Relaxed structures: I4/mcm CuAl2(101) on Pnma TiB(101)

2 cells of CuAl2(101) on 2 of TiB(101), with [010] along [010]; the film is strained by +1.7% and −0.8% in the plane and −0.2% along its normal. The learned potential PET-MAD placed the film on the substrate, for up to three pairs of terminations. DFT then relaxed up to 6 Å on each side of the interface, with the rest of the substrate held and the rest of the film rigid, and the same atoms of each slab alone.

The interface (28 Al, 32 B, 14 Cu and 32 Ti atoms), relaxed in r2SCAN+rVV10:
106
Lattice="6.0944 0 0 0 7.6127 0 0 0 40.32" pbc="T T F"
Ti 2.278 0.707 6.864
Ti 5.325 0.707 6.864
Ti 2.282 3.841 7.686
Ti 5.33 3.841 7.686
B 0.758 2.072 7.892
B 3.805 2.072 7.892
B 2.284 6.204 8.124
B 5.332 6.204 8.124
B 0.759 5.421 8.417
B 3.807 5.421 8.417
B 2.283 1.827 8.832
B 5.33 1.827 8.832
Ti 0.76 0.051 9.088
Ti 3.807 0.051 9.088
Ti 0.761 3.2 9.964
Ti 3.808 3.2 9.964
Ti 2.285 5.578 10.353
Ti 5.332 5.578 10.353
Ti 2.285 1.101 11.264
Ti 5.332 1.101 11.264
B 0.762 6.934 11.493
B 3.809 6.934 11.493
B 2.285 3.422 11.729
B 5.332 3.422 11.729
B 0.762 2.583 12.222
B 3.809 2.583 12.222
B 2.285 6.684 12.442
B 5.333 6.684 12.442
Ti 0.762 4.912 12.697
Ti 3.809 4.912 12.697
Ti 0.762 0.44 13.59
Ti 3.809 0.44 13.59
Ti 2.285 2.842 13.993
Ti 5.333 2.842 13.993
Ti 2.285 5.983 14.885
Ti 5.333 5.983 14.885
B 0.762 4.211 15.141
B 3.809 4.211 15.141
B 2.285 0.699 15.361
B 5.333 0.699 15.361
B 0.761 7.477 15.874
B 3.808 7.476 15.876
B 2.284 3.948 16.085
B 5.332 3.948 16.086
Ti 0.76 2.187 16.356
Ti 3.808 2.186 16.357
Ti 0.765 5.328 17.197
Ti 3.802 5.318 17.196
Ti 2.28 0.114 17.656
Ti 5.33 0.114 17.655
Ti 2.28 3.232 18.578
Ti 5.325 3.235 18.565
B 0.756 1.482 18.854
B 3.801 1.482 18.853
B 2.283 5.584 18.932
B 5.328 5.601 18.894
B 3.795 4.737 19.392
B 0.759 4.768 19.385
B 2.284 1.23 19.765
B 5.318 1.228 19.752
Ti 0.775 7.044 19.91
Ti 3.788 7.015 19.924
Ti 0.73 2.528 20.993
Ti 3.821 2.638 20.986
Al 5.342 4.932 20.973
Al 2.169 4.847 21.122
Al 5.31 0.391 21.908
Al 2.389 0.555 22.022
Cu 3.778 6.198 22.366
Cu 0.14 4.274 23.043
Al 4.926 2.264 23.635
Al 2.096 2.856 23.572
Al 1.783 5.948 23.76
Cu 0.76 0.694 23.856
Cu 3.909 4.504 23.976
Al 4.845 6.787 24.477
Al 2.777 0.68 25.424
Al 6.022 4.333 25.491
Cu 3.783 2.943 25.756
Cu 0.816 6.801 25.845
Al 5.906 1.486 26.138
Al 2.887 5.282 26.194
Al 1.769 2.949 27.317
Al 4.816 6.755 27.317
Cu 3.834 1.478 27.663
Cu 0.787 5.284 27.663
Al 1.761 0.009 28.01
Al 4.808 3.815 28.01
Al 5.878 1.432 29.177
Al 2.83 5.238 29.177
Cu 0.775 3.757 29.505
Cu 3.822 7.563 29.505
Al 2.828 2.287 29.871
Al 5.875 6.094 29.871
Al 4.824 3.738 31.003
Al 1.777 7.544 31.003
Cu 0.755 2.219 31.375
Cu 3.802 6.026 31.375
Al 4.829 0.677 31.73
Al 1.782 4.484 31.73
Al 2.782 2.109 32.89
Al 5.829 5.915 32.89
Cu 0.772 0.619 33.28
Cu 3.82 4.425 33.28
Al 5.482 2.678 33.49
Al 2.435 6.484 33.49

The strained slab of I4/mcm CuAl2(101) alone (28 Al and 14 Cu atoms), relaxed in r2SCAN+rVV10:
42
Lattice="6.0944 0 0 0 7.6127 0 0 0 25.6" pbc="T T F"
Al 5.517 0.051 6.922
Al 2.47 3.857 6.923
Cu 0.774 2.115 7.204
Cu 3.821 5.921 7.204
Al 2.798 0.604 7.599
Al 5.845 4.411 7.598
Al 4.811 2.06 8.729
Al 1.764 5.866 8.729
Cu 0.759 0.544 9.092
Cu 3.807 4.351 9.093
Al 1.754 2.855 9.425
Al 4.801 6.662 9.425
Al 2.832 0.526 10.58
Al 5.879 4.332 10.58
Cu 3.828 2.844 10.95
Cu 0.78 6.65 10.95
Al 5.899 1.383 11.282
Al 2.852 5.189 11.282
Al 1.766 2.838 12.454
Al 4.814 6.645 12.454
Cu 3.831 1.367 12.799
Cu 0.784 5.174 12.799
Al 4.806 3.705 13.147
Al 1.758 7.511 13.147
Al 5.875 1.322 14.314
Al 2.828 5.128 14.314
Cu 0.772 3.647 14.642
Cu 3.819 7.453 14.642
Al 2.825 2.177 15.008
Al 5.873 5.983 15.008
Al 4.822 3.628 16.14
Al 1.775 7.434 16.14
Cu 0.752 2.109 16.512
Cu 3.799 5.915 16.512
Al 4.826 0.567 16.867
Al 1.779 4.373 16.867
Al 2.779 1.998 18.027
Al 5.827 5.805 18.027
Cu 0.77 0.509 18.417
Cu 3.817 4.315 18.417
Al 5.479 2.568 18.627
Al 2.432 6.374 18.627

The interface (28 Al, 32 B, 14 Cu and 32 Ti atoms), relaxed in r2SCAN+rVV10:
106
Lattice="6.0944 0 0 0 7.6127 0 0 0 40.32" pbc="T T F"
Ti 0.755 5.96 6.947
Ti 3.802 5.96 6.947
Ti 2.28 0.658 7.411
Ti 5.328 0.658 7.411
Ti 2.283 3.808 8.218
Ti 5.33 3.808 8.218
B 0.758 2.036 8.517
B 3.805 2.036 8.517
B 2.282 6.154 8.685
B 5.329 6.154 8.685
B 0.759 5.308 9.194
B 3.806 5.308 9.194
B 2.283 1.798 9.437
B 5.33 1.798 9.437
Ti 0.759 0.022 9.683
Ti 3.806 0.022 9.683
Ti 0.761 3.185 10.557
Ti 3.808 3.185 10.557
Ti 2.285 5.576 10.963
Ti 5.332 5.576 10.963
Ti 2.286 1.094 11.862
Ti 5.333 1.094 11.862
B 0.762 6.936 12.107
B 3.809 6.936 12.107
B 2.285 3.423 12.32
B 5.333 3.423 12.32
B 0.762 2.583 12.83
B 3.809 2.583 12.83
B 2.285 6.684 13.049
B 5.333 6.684 13.049
Ti 0.762 4.912 13.305
Ti 3.809 4.912 13.305
Ti 0.762 0.44 14.197
Ti 3.809 0.44 14.197
Ti 2.285 2.842 14.601
Ti 5.333 2.842 14.601
Ti 2.285 5.983 15.493
Ti 5.333 5.983 15.493
B 0.761 4.206 15.755
B 3.808 4.207 15.755
B 2.284 0.692 15.968
B 5.332 0.693 15.963
B 0.762 7.47 16.467
B 3.807 7.47 16.462
B 5.331 3.949 16.697
B 2.282 3.955 16.7
Ti 0.764 2.181 16.96
Ti 3.804 2.183 16.954
Ti 0.752 5.316 17.834
Ti 3.808 5.32 17.838
Ti 2.287 0.092 18.248
Ti 5.33 0.088 18.221
Ti 2.273 3.249 19.148
Ti 5.333 3.236 19.125
B 3.814 1.479 19.329
B 0.759 1.448 19.366
B 2.273 5.59 19.617
B 5.328 5.575 19.602
B 3.808 4.742 20.048
B 0.74 4.784 20.038
B 2.3 1.246 20.249
B 5.327 1.218 20.211
Ti 3.817 7.044 20.506
Ti 0.688 7.091 20.762
Al 0.708 2.458 21.419
Al 3.898 2.628 21.408
Cu 5.418 4.773 21.708
Al 2.174 4.934 21.706
Cu 2.547 0.815 22.24
Al 4.773 6.963 22.902
Al 0.677 0.822 23.679
Cu 5.591 2.994 23.674
Al 3.649 4.411 23.71
Cu 2.446 6.617 23.736
Al 0.385 5.245 24.16
Al 3.502 1.55 24.317
Al 1.455 2.946 25.417
Al 4.526 6.673 25.5
Cu 5.542 1.437 25.712
Cu 2.446 5.248 25.739
Al 4.574 3.725 26.124
Al 1.515 7.561 26.112
Al 3.456 1.414 27.274
Al 0.409 5.22 27.274
Cu 2.474 3.749 27.619
Cu 5.521 7.555 27.619
Al 0.401 2.28 27.967
Al 3.448 6.086 27.967
Al 4.518 3.703 29.134
Al 1.47 7.51 29.134
Cu 2.462 2.221 29.462
Cu 5.509 6.028 29.462
Al 4.515 0.752 29.828
Al 1.468 4.558 29.828
Al 0.417 2.203 30.96
Al 3.464 6.009 30.96
Cu 2.442 0.684 31.332
Cu 5.489 4.49 31.332
Al 3.469 2.949 31.686
Al 0.422 6.755 31.686
Al 4.469 0.573 32.847
Al 1.422 4.38 32.847
Cu 5.507 2.89 33.237
Cu 2.459 6.697 33.237
Al 1.075 1.143 33.447
Al 4.122 4.949 33.447

The interface (28 Al, 32 B, 14 Cu and 32 Ti atoms), relaxed in r2SCAN+rVV10:
106
Lattice="6.0944 0 0 0 7.6127 0 0 0 40.32" pbc="T T F"
Ti 2.282 3.838 6.81
Ti 5.329 3.838 6.81
B 0.758 2.252 7.127
B 3.805 2.252 7.127
B 2.284 6.132 7.365
B 5.331 6.132 7.365
B 0.76 5.419 7.583
B 3.807 5.419 7.583
B 2.284 1.847 7.841
B 5.331 1.847 7.841
Ti 0.761 0.076 8.031
Ti 3.808 0.076 8.031
Ti 0.759 3.236 9.136
Ti 3.806 3.236 9.136
Ti 2.284 5.583 9.505
Ti 5.331 5.583 9.505
Ti 2.284 1.095 10.33
Ti 5.332 1.095 10.33
B 0.76 6.953 10.603
B 3.808 6.953 10.603
B 2.284 3.406 10.857
B 5.331 3.406 10.857
B 0.761 2.57 11.357
B 3.808 2.57 11.357
B 2.283 6.703 11.55
B 5.331 6.703 11.55
Ti 0.762 4.912 11.81
Ti 3.809 4.912 11.81
Ti 0.762 0.44 12.702
Ti 3.809 0.44 12.702
Ti 2.285 2.842 13.106
Ti 5.333 2.842 13.106
Ti 2.285 5.983 13.998
Ti 5.333 5.983 13.998
B 0.762 4.211 14.254
B 3.809 4.211 14.254
B 2.285 0.699 14.474
B 5.333 0.699 14.474
B 0.763 7.472 14.979
B 3.809 7.471 14.982
B 2.284 3.956 15.196
B 5.333 3.957 15.193
Ti 0.762 2.187 15.462
Ti 3.81 2.186 15.462
Ti 0.764 5.319 16.333
Ti 3.799 5.317 16.341
Ti 5.335 0.095 16.746
Ti 2.29 0.104 16.754
Ti 2.303 3.249 17.66
Ti 5.316 3.252 17.652
B 0.775 1.478 17.882
B 3.814 1.467 17.907
B 2.277 5.59 18.103
B 5.322 5.588 18.084
B 0.767 4.758 18.588
B 3.772 4.759 18.62
B 5.342 1.24 18.74
B 2.306 1.253 18.803
Ti 0.738 7.085 19.147
Ti 3.836 7.059 19.173
Ti 0.759 2.502 19.984
Ti 3.917 2.44 20.069
Ti 5.34 4.832 20.211
Ti 2.155 5.031 20.352
Al 2.346 0.206 21.42
Al 5.826 6.861 21.775
Al 2.297 3.047 22.171
Cu 3.807 5.453 22.197
Cu 0.349 1.513 22.263
Al 5.692 3.755 22.652
Al 4.268 1.333 23.537
Al 1.685 5.521 23.554
Cu 0.448 0.025 24.063
Cu 3.556 3.841 24.068
Al 4.534 6.162 24.446
Al 1.373 2.324 24.514
Al 2.55 0.002 25.544
Al 5.558 3.818 25.579
Cu 3.513 2.315 25.886
Cu 0.514 6.114 25.856
Al 5.553 0.865 26.206
Al 2.556 4.674 26.224
Al 1.456 2.331 27.408
Al 4.503 6.137 27.408
Cu 3.521 0.86 27.753
Cu 0.473 4.666 27.753
Al 4.495 3.197 28.101
Al 1.448 7.003 28.101
Al 5.565 0.814 29.268
Al 2.517 4.621 29.268
Cu 0.462 3.139 29.596
Cu 3.509 6.945 29.596
Al 2.515 1.669 29.962
Al 5.562 5.476 29.962
Al 4.511 3.12 31.094
Al 1.464 6.926 31.094
Cu 0.442 1.601 31.466
Cu 3.489 5.408 31.466
Al 4.516 0.06 31.821
Al 1.468 3.866 31.821
Al 2.469 1.491 32.981
Al 5.516 5.297 32.981
Cu 0.459 0.001 33.371
Cu 3.506 3.808 33.371
Al 5.169 2.06 33.581
Al 2.122 5.866 33.581
